Relaxed surfaces of SnS (Pnma)

Miller indices refer to the conventional cell with roughly a = 11.2 Å, b = 4.0 Å, c = 4.3 Å. A slab's termination, or an adsorbate's site, needn't be the most stable one. Unless it was free, the lattice is the bulk crystal's, which may come from another functional.

A (011) slab (16 S and 16 Sn atoms), relaxed in r2SCAN+rVV10:
32
Lattice="5.9501 0 0 0 11.1759 0 0 0 24.5315" pbc="T T F"
Sn 0.25 1.343 7.299
S 2.867 1.673 7.271
S 5.843 3.915 7.271
Sn 3.225 4.245 7.299
S 4.5 7.173 8.654
S 1.524 9.59 8.654
Sn 1.206 7.054 8.767
Sn 4.181 9.71 8.767
Sn 3.166 1.436 9.885
Sn 0.19 4.152 9.885
S 5.876 1.584 9.951
S 2.901 4.004 9.951
Sn 4.202 6.905 11.314
Sn 1.227 9.859 11.314
S 1.509 7.26 11.389
S 4.485 9.504 11.389
S 2.845 1.672 13.142
S 5.82 3.916 13.142
Sn 0.153 1.317 13.217
Sn 3.128 4.271 13.217
Sn 1.189 7.024 14.646
S 4.428 7.172 14.58
S 1.453 9.592 14.58
Sn 4.164 9.74 14.646
Sn 3.149 1.466 15.764
Sn 0.174 4.122 15.764
S 5.805 1.585 15.877
S 2.83 4.003 15.877
Sn 4.105 6.931 17.232
Sn 1.129 9.833 17.232
S 1.487 7.261 17.261
S 4.462 9.503 17.261
